Relaxed structures from a DFT study of gaseous InCl2(AsH3); name: (arsine)dichloroindium

They can include metastable forms and fragments. An ion may have rearranged or come apart. Learned potentials proposed many of the starting structures.

The neutral form of InCl2(AsH3) (1 As, 2 Cl, 3 H and 1 In atoms, doublet), relaxed in ωB97X-D3(BJ):
7
pbc="F F F"
In -1.961 0.024 -0.064
Cl -1.725 -1.402 1.814
Cl -1.608 2.316 0.428
As 0.781 -0.219 -0.531
H 1.543 0.196 0.692
H 1.505 0.618 -1.547
H 1.464 -1.532 -0.792

The cation of InCl2(AsH3) (1 As, 2 Cl, 3 H and 1 In atoms, charge +1, singlet), relaxed in ωB97X-D3(BJ):
7
pbc="F F F"
In -1.492 -0.019 0.452
Cl -2.109 -2.09 1.066
Cl -2.318 2.067 0.313
As 1.035 -0.006 -0.325
H 1.949 0.686 0.631
H 1.272 0.706 -1.615
H 1.662 -1.345 -0.522

The anion of InCl2(AsH3) (1 As, 2 Cl, 3 H and 1 In atoms, charge -1, singlet), relaxed in ωB97X-D3(BJ):
7
pbc="F F F"
In 2.179 -0.176 -1.292
Cl 2.223 1.596 0.553
Cl 0.012 0.624 -2.438
As -0.569 -0.698 0.573
H -1.04 -0.988 2.001
H -1.897 -1.122 -0.028
H -0.908 0.765 0.631
